Relaxed structures from a DFT study of Mo(CO)6 adsorbed on Mo(110) precovered with 9.1 O per nm²

They can include metastable forms and reference structures, such as a clean host or a free molecule. Learned potentials proposed many of the starting structures, and made any amorphous part.

A slab (C6Mo101O22), relaxed in rev-vdW-DF2 with the first 50 atoms held:
129
Lattice="13.6343 0 0 -4.5448 12.8545 0 0 0 25" pbc="T T F"
Mo 0 0 6
Mo 2.727 0 6
Mo 5.454 0 6
Mo 8.181 0 6
Mo 10.907 0 6
Mo -0.909 2.571 6
Mo 1.818 2.571 6
Mo 4.545 2.571 6
Mo 7.272 2.571 6
Mo 9.998 2.571 6
Mo -1.818 5.142 6
Mo 0.909 5.142 6
Mo 3.636 5.142 6
Mo 6.363 5.142 6
Mo 9.089 5.142 6
Mo -2.727 7.713 6
Mo 0 7.713 6
Mo 2.727 7.713 6
Mo 5.454 7.713 6
Mo 8.181 7.713 6
Mo -3.636 10.284 6
Mo -0.909 10.284 6
Mo 1.818 10.284 6
Mo 4.545 10.284 6
Mo 7.272 10.284 6
Mo 0.909 1.286 8.226
Mo 3.636 1.286 8.226
Mo 6.363 1.286 8.226
Mo 9.089 1.286 8.226
Mo 11.816 1.286 8.226
Mo 0 3.856 8.226
Mo 2.727 3.856 8.226
Mo 5.454 3.856 8.226
Mo 8.181 3.856 8.226
Mo 10.907 3.856 8.226
Mo -0.909 6.427 8.226
Mo 1.818 6.427 8.226
Mo 4.545 6.427 8.226
Mo 7.272 6.427 8.226
Mo 9.999 6.427 8.226
Mo -1.818 8.998 8.226
Mo 0.909 8.998 8.226
Mo 3.636 8.998 8.226
Mo 6.363 8.998 8.226
Mo 9.089 8.998 8.226
Mo -2.727 11.569 8.226
Mo 0 11.569 8.226
Mo 2.727 11.569 8.226
Mo 5.454 11.569 8.226
Mo 8.181 11.569 8.226
Mo 1.814 2.531 10.429
Mo 6.37 5.145 10.428
Mo 3.672 5.159 10.429
Mo 5.48 7.742 10.435
Mo -1.818 12.847 10.428
Mo 9.071 12.82 10.435
Mo 5.456 0.011 10.45
Mo -0.883 2.538 10.479
Mo 4.542 2.573 10.465
Mo 7.262 2.565 10.45
Mo 10.012 2.559 10.467
Mo -1.763 5.095 10.454
Mo 0.97 5.099 10.47
Mo 9.102 5.122 10.459
Mo -2.675 7.676 10.468
Mo 0.062 7.677 10.454
Mo 2.766 7.699 10.479
Mo 8.217 7.699 10.473
Mo -3.611 10.254 10.473
Mo -0.887 10.278 10.459
Mo 1.833 10.275 10.467
Mo 4.552 10.293 10.469
Mo 7.279 10.278 10.463
Mo 6.356 12.845 10.469
Mo 3.642 12.85 10.454
Mo 0.938 1.104 12.64
Mo 6.317 1.318 12.593
Mo 2.812 3.796 12.552
Mo 10.98 3.772 12.644
Mo -0.773 6.332 12.551
Mo 4.726 6.46 12.64
Mo 7.42 6.474 12.63
Mo 1.013 8.958 12.644
Mo -2.722 11.414 12.63
Mo 3.616 1.138 12.732
Mo 11.848 1.198 12.706
Mo 9.053 1.311 12.719
Mo 5.586 3.924 12.732
Mo 8.191 3.931 12.662
Mo 10.179 6.339 12.734
Mo -1.675 8.857 12.734
Mo 9.223 8.904 12.721
Mo 3.729 8.998 12.706
Mo 6.46 8.996 12.706
Mo -0.067 11.534 12.662
Mo 8.215 11.479 12.706
Mo 2.691 11.596 12.719
Mo 5.475 11.554 12.715
Mo 0.105 3.713 12.843
Mo 1.988 6.376 12.843
O 4.982 2.261 13.803
O 9.49 2.988 13.833
O 1.255 10.624 13.833
O 13.173 0.267 13.879
O 7.569 0.432 13.854
O 10.382 0.356 13.878
O 12.215 2.873 13.909
O 8.711 5.512 13.856
O 10.588 7.939 13.906
O 7.786 8.038 13.877
O 2.272 8.093 13.909
O 5.048 8.059 13.879
O -1.384 10.517 13.856
O 9.56 10.547 13.877
O 6.802 10.616 13.906
O 4.034 10.661 13.878
C 1.744 2.641 14.074
C 3.545 5.189 14.075
C 0.261 5.6 14.334
O 2.178 1.4 14.371
O 4.86 5.193 14.371
O -0.727 6.298 14.71
Mo 1.846 4.479 15.131
C 3.258 3.482 16.292
C 0.387 3.682 16.389
C 2.111 6.12 16.39
O 4.02 2.944 16.952
O -0.414 3.225 17.064
O 2.274 7.027 17.065
